Relaxed structures: Ta11W

Films of Ta11W with (010) faces were cut to different thicknesses. Each has the bulk's composition, and bare surfaces. Indices refer to the conventional cell of the ordered crystal (Cmmm). On the cubic axes of the simpler crystal in which Ta and W aren't told apart, (010) is of the type {110}. The in-plane lattice was held at the bulk's, and all atoms relaxed.

The (010) surface of Ta11W (Cmmm), 6.9 Å film, relaxed in r2SCAN:
12
Lattice="6.5858 0 0 0 4.6544 0 0 0 17.669" pbc="T T F"
Ta 3.293 0 6.534
Ta 0 0 6.595
Ta 1.688 2.327 6.614
Ta 4.897 2.327 6.614
Ta 1.672 0 8.835
Ta 4.913 0 8.835
Ta 0 2.327 8.835
W 3.293 2.327 8.835
Ta 0 0 11.074
Ta 3.293 0 11.135
Ta 1.688 2.327 11.055
Ta 4.897 2.327 11.055

The (010) surface of Ta11W (Cmmm), 6.9 Å film, relaxed in PBEsol:
12
Lattice="6.5552 0 0 0 4.614 0 0 0 17.669" pbc="T T F"
Ta 0 0 6.6
Ta 3.278 0 6.559
Ta 1.674 2.307 6.614
Ta 4.881 2.307 6.614
Ta 1.661 0 8.835
Ta 4.895 0 8.835
Ta 0 2.307 8.835
W 3.278 2.307 8.835
Ta 0 0 11.069
Ta 3.278 0 11.11
Ta 1.674 2.307 11.055
Ta 4.881 2.307 11.055

The (010) surface of Ta11W (Cmmm), 13.9 Å film, relaxed in r2SCAN:
24
Lattice="6.5858 0 0 0 4.6544 0 0 0 24.6045" pbc="T T F"
Ta 3.293 0 6.531
Ta 0 0 6.603
Ta 1.693 2.327 6.602
Ta 4.893 2.327 6.602
Ta 1.68 0 8.81
Ta 4.905 0 8.81
Ta 0 2.327 8.8
W 3.293 2.327 8.812
Ta 0 0 11.139
Ta 1.665 2.327 11.098
Ta 4.92 2.327 11.098
Ta 3.293 0 11.17
Ta 3.293 2.327 13.434
Ta 1.665 0 13.506
Ta 4.92 0 13.506
Ta 0 2.327 13.466
Ta 0 0 15.804
W 3.293 0 15.792
Ta 1.68 2.327 15.795
Ta 4.905 2.327 15.795
Ta 1.693 0 18.002
Ta 4.893 0 18.002
Ta 0 2.327 18.002
Ta 3.293 2.327 18.073

The (010) surface of Ta11W (Cmmm), 13.9 Å film, relaxed in PBEsol:
24
Lattice="6.5552 0 0 0 4.614 0 0 0 24.6045" pbc="T T F"
Ta 0 0 6.632
Ta 3.278 0 6.574
Ta 1.679 2.307 6.634
Ta 4.877 2.307 6.634
Ta 1.668 0 8.833
Ta 4.887 0 8.833
Ta 0 2.307 8.829
W 3.278 2.307 8.837
Ta 1.655 2.307 11.115
Ta 4.901 2.307 11.115
Ta 0 0 11.155
Ta 3.278 0 11.173
Ta 0 2.307 13.45
Ta 3.278 2.307 13.431
Ta 1.655 0 13.489
Ta 4.901 0 13.489
Ta 0 0 15.776
W 3.278 0 15.767
Ta 1.668 2.307 15.771
Ta 4.887 2.307 15.771
Ta 1.679 0 17.97
Ta 4.877 0 17.97
Ta 0 2.307 17.972
Ta 3.278 2.307 18.031

The (010) surface of Ta11W (Cmmm), 20.8 Å film, relaxed in r2SCAN:
36
Lattice="6.5858 0 0 0 4.6544 0 0 0 31.5401" pbc="T T F"
Ta 3.293 0 6.511
Ta 0 0 6.58
Ta 1.691 2.327 6.58
Ta 4.894 2.327 6.58
Ta 1.68 0 8.785
Ta 4.906 0 8.785
Ta 0 2.327 8.777
W 3.293 2.327 8.788
Ta 0 0 11.114
Ta 3.293 0 11.139
Ta 1.663 2.327 11.07
Ta 4.923 2.327 11.07
Ta 0 2.327 13.432
Ta 3.293 2.327 13.404
Ta 1.665 0 13.48
Ta 4.921 0 13.48
Ta 0 0 15.77
W 3.293 0 15.77
Ta 1.687 2.327 15.77
Ta 4.899 2.327 15.77
Ta 1.665 0 18.06
Ta 4.921 0 18.06
Ta 0 2.327 18.108
Ta 3.293 2.327 18.136
Ta 0 0 20.426
Ta 3.293 0 20.401
Ta 1.663 2.327 20.47
Ta 4.923 2.327 20.47
Ta 1.68 0 22.756
Ta 4.906 0 22.756
Ta 0 2.327 22.763
W 3.293 2.327 22.752
Ta 0 0 24.96
Ta 3.293 0 25.029
Ta 1.691 2.327 24.96
Ta 4.894 2.327 24.96

The (010) surface of Ta11W (Cmmm), 20.8 Å film, relaxed in PBEsol:
36
Lattice="6.5552 0 0 0 4.614 0 0 0 31.5401" pbc="T T F"
Ta 0 0 6.637
Ta 3.278 0 6.578
Ta 1.678 2.307 6.637
Ta 4.877 2.307 6.637
Ta 1.667 0 8.835
Ta 4.888 0 8.835
Ta 0 2.307 8.829
W 3.278 2.307 8.837
Ta 1.655 2.307 11.112
Ta 4.9 2.307 11.112
Ta 0 0 11.152
Ta 3.278 0 11.166
Ta 0 2.307 13.447
Ta 3.278 2.307 13.431
Ta 1.655 0 13.489
Ta 4.9 0 13.489
Ta 0 0 15.77
W 3.278 0 15.77
Ta 1.674 2.307 15.77
Ta 4.881 2.307 15.77
Ta 1.655 0 18.052
Ta 4.9 0 18.052
Ta 0 2.307 18.093
Ta 3.278 2.307 18.109
Ta 0 0 20.388
Ta 3.278 0 20.374
Ta 1.655 2.307 20.428
Ta 4.9 2.307 20.428
Ta 1.667 0 22.705
Ta 4.888 0 22.705
Ta 0 2.307 22.711
W 3.278 2.307 22.703
Ta 0 0 24.903
Ta 1.678 2.307 24.903
Ta 4.877 2.307 24.903
Ta 3.278 0 24.962
